Relaxed structures: P63/mmc Nb2AlC(10-10) on I41/amd CaCrO4(100)

2 cells of Nb2AlC(10-10) on 2 of CaCrO4(100), with [1-210] along [001]; the film is strained by +3.7% and +1.0% in the plane and −1.1% along its normal. The learned potential PET-MAD placed the film on the substrate, for up to three pairs of terminations. DFT then relaxed up to 6 Å on each side of the interface, with the rest of the substrate held and the rest of the film rigid, and the same atoms of each slab alone.

The interface (20 Al, 20 C, 20 Ca, 20 Cr, 40 Nb and 80 O atoms), relaxed in r2SCAN+rVV10:
200
Lattice="6.2562 0 0 0 14.4345 0 0 0 44.8" pbc="T T F"
O 2.572 3.602 7.154
O 2.122 7.202 7.153
O 2.572 10.819 7.154
O 2.122 14.42 7.153
O 4.175 1.289 8.328
O 0.521 2.297 8.331
O 0.517 4.896 8.341
O 4.177 5.907 8.344
O 4.175 8.507 8.328
O 0.521 9.514 8.331
O 0.517 12.114 8.341
O 4.177 13.124 8.344
Cr 1.538 3.598 8.384
Cr 3.156 7.206 8.383
Cr 1.538 10.815 8.384
Cr 3.156 14.424 8.383
Ca 4.638 3.598 8.504
Ca 0.053 7.207 8.503
Ca 4.638 10.815 8.504
Ca 0.053 14.424 8.503
O 2.506 3.594 9.724
O 2.188 7.212 9.723
O 2.506 10.811 9.724
O 2.188 14.43 9.723
O 5.704 0.003 10.732
O 5.249 3.6 10.732
O 5.704 7.22 10.732
O 5.249 10.817 10.732
Cr 4.701 -0.001 12.031
O 3.702 1.297 12.035
O 0.99 2.306 12.042
Ca 3.116 3.607 12.011
Cr 6.25 3.605 12.032
O 0.987 4.906 12.032
O 3.708 5.914 12.031
Ca 1.578 7.215 12.009
Cr 4.701 7.216 12.031
O 3.702 8.514 12.035
O 0.99 9.523 12.042
Ca 3.116 10.824 12.011
Cr 6.25 10.822 12.032
O 0.987 12.124 12.032
O 3.708 13.132 12.031
Ca 1.578 14.433 12.009
O 5.702 0 13.325
O 5.247 3.609 13.325
O 5.702 7.217 13.325
O 5.247 10.826 13.325
O 2.119 0 14.315
O 2.574 3.609 14.315
O 2.119 7.217 14.315
O 2.574 10.826 14.315
Ca 0 0 15.624
Cr 3.128 0 15.624
O 4.138 1.309 15.624
O 0.554 2.299 15.624
Cr 1.564 3.609 15.624
Ca 4.692 3.609 15.624
O 0.554 4.918 15.624
O 4.138 5.908 15.624
Ca 0 7.217 15.624
Cr 3.128 7.217 15.624
O 4.138 8.527 15.624
O 0.554 9.516 15.624
Cr 1.564 10.826 15.624
Ca 4.692 10.826 15.624
O 0.554 12.135 15.624
O 4.138 13.125 15.624
O 2.119 0 16.934
O 2.574 3.609 16.934
O 2.119 7.217 16.934
O 2.574 10.826 16.934
O 5.702 0 17.924
O 5.247 3.609 17.924
O 5.702 7.217 17.924
O 5.247 10.826 17.924
O 1.028 12.212 19.005
Ca 1.59 0.07 19.132
Ca 1.552 7.175 19.14
O 3.619 5.95 19.162
Cr 4.664 7.219 19.183
O 3.768 8.583 19.154
Cr 0.05 10.917 19.165
Ca 3.134 10.851 19.162
Cr 4.748 0.107 19.254
O 3.688 1.367 19.252
Cr 6.192 3.625 19.267
Ca 3.069 3.663 19.257
O 0.957 4.918 19.264
O 0.966 2.322 19.36
O 1.017 9.566 19.358
O 3.759 13.208 19.413
O 5.15 3.666 20.515
O 5.645 7.168 20.511
O 5.761 0.054 20.602
O 5.405 10.956 20.613
O 2.21 7.87 21.247
O 2.513 11.806 21.244
Ca 0.05 8.977 21.617
Ca 4.533 12.75 21.724
O 2.25 4.599 22.024
O 3.117 1.905 22.429
Cr 1.596 12.191 22.6
Cr 2.909 7.525 22.72
O 4.137 9.057 22.949
O 1.3 10.187 23.124
O 6.112 3.807 23.23
Cr 1.134 4.886 23.186
O 1.639 14.013 23.216
Ca 6.196 1.347 23.389
O 4.281 6.59 23.395
O 1.398 6.766 23.441
O 4.462 14.201 23.427
Ca 3.916 4.081 23.57
O 6.097 12.073 23.664
Cr 3.054 0.998 23.754
O 3.16 11.86 23.785
Al 2.97 10.088 23.852
Al 0.064 10.442 24.529
O 1.73 1.794 24.761
O 4.34 1.977 24.77
O 1.873 4.687 24.77
Nb 4.621 8.039 24.876
Nb 1.514 8.021 25.018
Nb 4.644 12.918 25.01
Nb 1.516 12.867 25.054
C 6.196 14.185 25.824
C 6.169 6.821 25.86
C 3.127 6.889 25.94
C 3.08 14.136 25.858
Nb 1.506 0.974 26.541
Nb 4.625 0.998 26.536
Nb 1.564 5.581 26.564
Nb 4.675 5.722 26.829
Al 1.583 10.52 26.819
Al 4.601 10.491 26.771
Nb 6.241 8.184 27.643
Nb 3.092 12.882 27.646
Nb 6.204 12.877 27.632
Al 3.134 3.336 27.711
Al 6.193 3.336 27.664
Nb 3.091 8.178 27.666
C 1.527 6.89 28.504
C 4.659 6.936 28.536
C 1.516 14.165 28.486
C 4.655 14.175 28.488
Nb 3.085 0.964 29.356
Nb 6.212 0.959 29.364
Nb 3.075 5.672 29.416
Nb 6.235 5.673 29.411
Al 6.218 10.542 29.405
Al 3.101 10.548 29.452
Al 1.527 3.331 30.266
Al 4.655 3.331 30.266
Nb 1.527 8.2 30.28
Nb 4.655 8.2 30.28
Nb 1.529 12.893 30.278
Nb 4.657 12.893 30.278
C 3.092 6.938 31.159
C 6.22 6.938 31.159
C 3.092 14.155 31.159
C 6.22 14.155 31.159
Nb 1.526 0.983 32.041
Nb 4.655 0.983 32.041
Nb 1.529 5.676 32.037
Nb 4.657 5.676 32.037
Al 1.528 10.548 32.049
Al 4.656 10.548 32.049
Al 3.088 3.328 32.865
Al 6.216 3.328 32.865
Nb 3.091 8.211 32.916
Nb 6.219 8.211 32.916
Nb 3.092 12.881 32.913
Nb 6.22 12.881 32.913
C 1.529 6.948 33.777
C 4.657 6.948 33.777
C 1.528 14.142 33.778
C 4.657 14.142 33.778
Nb 3.094 1.015 34.647
Nb 6.222 1.015 34.647
Nb 3.096 5.64 34.639
Nb 6.224 5.64 34.639
Al 3.091 10.545 34.668
Al 6.219 10.545 34.668
Al 1.529 3.325 35.378
Al 4.657 3.325 35.378
Nb 1.529 8.091 35.558
Nb 4.657 8.091 35.558
Nb 1.529 12.988 35.553
Nb 4.657 12.988 35.553
C 3.092 7.003 36.549
C 6.22 7.003 36.549
C 3.092 14.076 36.546
C 6.22 14.076 36.546
Nb 1.531 1.015 37.092
Nb 4.659 1.015 37.092
Nb 1.531 5.63 37.091
Nb 4.66 5.63 37.091
Al 3.092 3.321 37.691
Al 6.22 3.321 37.691

The strained slab of P63/mmc Nb2AlC(10-10) alone (20 Al, 20 C and 40 Nb atoms), relaxed in r2SCAN+rVV10:
80
Lattice="6.2562 0 0 0 14.4345 0 0 0 26.88" pbc="T T F"
Al 0.122 10.626 6.736
Al 3.25 10.626 6.736
Nb 1.686 8.367 7.497
Nb 4.814 8.367 7.497
Nb 1.686 12.884 7.497
Nb 4.814 12.884 7.497
C 0.122 6.975 8.043
C 3.25 6.975 8.043
C 0.122 14.277 8.043
C 3.25 14.277 8.043
Nb 1.686 0.982 9.004
Nb 4.814 0.982 9.004
Nb 1.686 5.836 9.005
Nb 4.814 5.836 9.005
Al 1.685 10.626 9.227
Al 4.814 10.626 9.227
Al 0.122 3.409 9.851
Al 3.25 3.409 9.851
Nb 0.122 8.287 9.966
Nb 3.25 8.287 9.966
Nb 0.122 12.965 9.967
Nb 3.25 12.965 9.967
C 1.686 6.976 10.803
C 4.814 6.976 10.803
C 1.686 14.278 10.803
C 4.814 14.278 10.803
Nb 0.122 1.087 11.69
Nb 3.25 1.087 11.69
Nb 0.122 5.73 11.689
Nb 3.25 5.73 11.689
Al 0.122 10.626 11.738
Al 3.25 10.626 11.737
Al 1.685 3.41 12.546
Al 4.813 3.41 12.546
Nb 1.685 8.279 12.56
Nb 4.813 8.279 12.56
Nb 1.687 12.973 12.558
Nb 4.815 12.973 12.558
C 0.122 7.017 13.439
C 3.25 7.017 13.439
C 0.122 14.234 13.439
C 3.25 14.234 13.439
Nb 1.684 1.062 14.321
Nb 4.812 1.062 14.321
Nb 1.687 5.755 14.316
Nb 4.815 5.755 14.316
Al 1.686 10.627 14.329
Al 4.814 10.627 14.329
Al 0.118 3.407 15.145
Al 3.246 3.407 15.145
Nb 0.121 8.291 15.196
Nb 3.249 8.291 15.196
Nb 0.122 12.96 15.193
Nb 3.25 12.96 15.193
C 1.687 7.028 16.057
C 4.815 7.028 16.057
C 1.686 14.221 16.058
C 4.814 14.221 16.058
Nb 0.123 1.095 16.927
Nb 3.251 1.095 16.927
Nb 0.125 5.72 16.919
Nb 3.254 5.72 16.919
Al 0.12 10.624 16.948
Al 3.249 10.624 16.948
Al 1.687 3.404 17.658
Al 4.815 3.404 17.658
Nb 1.687 8.17 17.838
Nb 4.814 8.17 17.838
Nb 1.687 13.068 17.833
Nb 4.815 13.068 17.833
C 0.122 7.082 18.829
C 3.25 7.082 18.829
C 0.122 14.155 18.826
C 3.25 14.155 18.826
Nb 1.689 1.094 19.372
Nb 4.817 1.094 19.372
Nb 1.689 5.709 19.371
Nb 4.817 5.709 19.371
Al 0.122 3.4 19.971
Al 3.25 3.4 19.971
